Relaxed structures from a DFT study of these cases:
- B in place of one Si atom 0.4 Å below the Sc-terminated ScSi(010) surface; axes c < a < b
- B in place of one Si atom 2.1 Å below the Sc-terminated ScSi(010) surface; axes c < a < b
- B in place of one Si atom 5.4 Å below the Sc-terminated ScSi(010) surface; axes c < a < b

They can include metastable forms, forms that only their symmetry keeps from distorting, and reference structures, such as a clean host or a free molecule. Many lattices were held, and may come from another functional. Learned potentials proposed many of the starting structures, and made any amorphous part.

A slab (1 B, 24 Sc and 23 Si atoms), relaxed in rev-vdW-DF2 with the first 16 atoms held:
48
Lattice="7.9506 0 0 -3.9753 7.3165 0 0 0 26.1" pbc="T T F"
Sc 1.988 2.744 5.5
Sc 5.963 2.744 5.5
Sc -1.988 6.402 5.5
Sc 1.988 6.402 5.5
Si 0 0.915 6.062
Si 3.975 0.915 6.062
Si 0 4.573 6.062
Si 3.975 4.573 6.062
Si 0 2.744 7.682
Si 3.975 2.744 7.682
Si 0 6.402 7.682
Si 3.975 6.402 7.682
Sc 1.988 0.915 8.244
Sc 5.963 0.915 8.244
Sc -1.988 4.573 8.244
Sc 1.988 4.573 8.244
Sc -0.002 2.745 10.428
Sc 3.973 2.745 10.429
Sc -0.002 6.403 10.426
Sc 3.973 6.403 10.426
Si 1.985 0.918 10.998
Si 5.961 0.918 10.998
Si -1.99 4.572 10.998
Si 1.986 4.572 10.998
Si 1.984 2.746 12.617
Si 5.96 2.745 12.617
Si -1.992 6.403 12.6
Si 1.986 6.403 12.6
Sc -0.003 0.917 13.183
Sc 3.972 0.918 13.181
Sc -0.003 4.572 13.181
Sc 3.972 4.573 13.183
Sc -1.978 6.403 15.342
Sc 1.97 6.402 15.342
Sc 1.984 2.744 15.378
Sc 5.959 2.744 15.378
Si 3.972 0.923 15.944
Si -0.004 4.565 15.944
Si -0.004 0.835 15.959
Si 3.972 4.653 15.959
B 3.971 6.402 17.22
Si 3.971 2.72 17.613
Si -0.004 2.768 17.613
Si -0.004 6.403 17.622
Sc 1.867 0.81 17.967
Sc 6.076 0.809 17.967
Sc -2.109 4.68 17.967
Sc 2.101 4.68 17.967

A slab (1 B, 24 Sc and 23 Si atoms), relaxed in rev-vdW-DF2 with the first 16 atoms held:
48
Lattice="7.9506 0 0 -3.9753 7.3165 0 0 0 26.1" pbc="T T F"
Sc 1.988 2.744 5.5
Sc 5.963 2.744 5.5
Sc -1.988 6.402 5.5
Sc 1.988 6.402 5.5
Si 0 0.915 6.062
Si 3.975 0.915 6.062
Si 0 4.573 6.062
Si 3.975 4.573 6.062
Si 0 2.744 7.682
Si 3.975 2.744 7.682
Si 0 6.402 7.682
Si 3.975 6.402 7.682
Sc 1.988 0.915 8.244
Sc 5.963 0.915 8.244
Sc -1.988 4.573 8.244
Sc 1.988 4.573 8.244
Sc -0.002 2.749 10.431
Sc 3.974 2.745 10.427
Sc -0.002 6.396 10.431
Sc 3.974 6.401 10.427
Si 1.986 0.914 10.996
Si 5.961 0.914 10.996
Si -2.001 4.572 10.997
Si 1.997 4.573 10.997
Si 1.997 2.749 12.606
Si 5.95 2.749 12.606
Si -2.001 6.396 12.606
Si 1.997 6.396 12.607
Sc -0.002 0.924 13.153
Sc 3.973 0.904 13.153
Sc -0.002 4.572 13.17
Sc 3.973 4.572 13.279
Sc 2.049 2.819 15.35
Sc 5.895 2.818 15.35
Sc -2.056 6.326 15.35
Sc 2.049 6.326 15.35
Si -0.003 0.937 15.864
Si 3.971 0.891 15.865
Si -0.004 4.572 15.908
B 3.972 4.572 16.133
Si 3.972 2.825 17.43
Si 3.972 6.319 17.43
Si -0.003 2.738 17.573
Si -0.003 6.405 17.574
Sc 1.984 0.914 17.925
Sc 5.96 0.913 17.925
Sc -2 4.572 17.966
Sc 1.994 4.572 17.966

A slab (1 B, 24 Sc and 23 Si atoms), relaxed in rev-vdW-DF2 with the first 16 atoms held:
48
Lattice="7.9506 0 0 -3.9753 7.3165 0 0 0 26.1" pbc="T T F"
Sc 1.988 2.744 5.5
Sc 5.963 2.744 5.5
Sc -1.988 6.402 5.5
Sc 1.988 6.402 5.5
Si 0 0.915 6.062
Si 3.975 0.915 6.062
Si 0 4.573 6.062
Si 3.975 4.573 6.062
Si 0 2.744 7.682
Si 3.975 2.744 7.682
Si 0 6.402 7.682
Si 3.975 6.402 7.682
Sc 1.988 0.915 8.244
Sc 5.963 0.915 8.244
Sc -1.988 4.573 8.244
Sc 1.988 4.573 8.244
Sc -0.005 2.743 10.413
Sc 3.978 2.743 10.413
Sc -0.002 6.401 10.434
Sc 3.974 6.401 10.434
Si 5.961 0.906 10.979
Si -1.989 4.58 10.979
Si 1.987 1.014 11.069
Si 1.986 4.472 11.068
B 1.986 2.743 12.374
Si 5.961 2.743 12.576
Si -1.99 6.388 12.6
Si 1.986 6.413 12.6
Sc 0.069 0.991 13.128
Sc 3.903 0.991 13.128
Sc 0.069 4.494 13.128
Sc 3.902 4.494 13.128
Sc 1.985 2.743 15.215
Sc 5.961 2.743 15.316
Sc -1.99 6.393 15.33
Sc 1.985 6.41 15.33
Si 0.008 0.918 15.864
Si 3.963 0.918 15.864
Si 0.008 4.567 15.865
Si 3.963 4.568 15.865
Si 0.009 2.743 17.544
Si 3.961 2.743 17.543
Si -0.002 6.401 17.545
Si 3.973 6.401 17.545
Sc 1.985 0.913 17.937
Sc 5.96 0.921 17.928
Sc -1.99 4.564 17.928
Sc 1.985 4.572 17.937
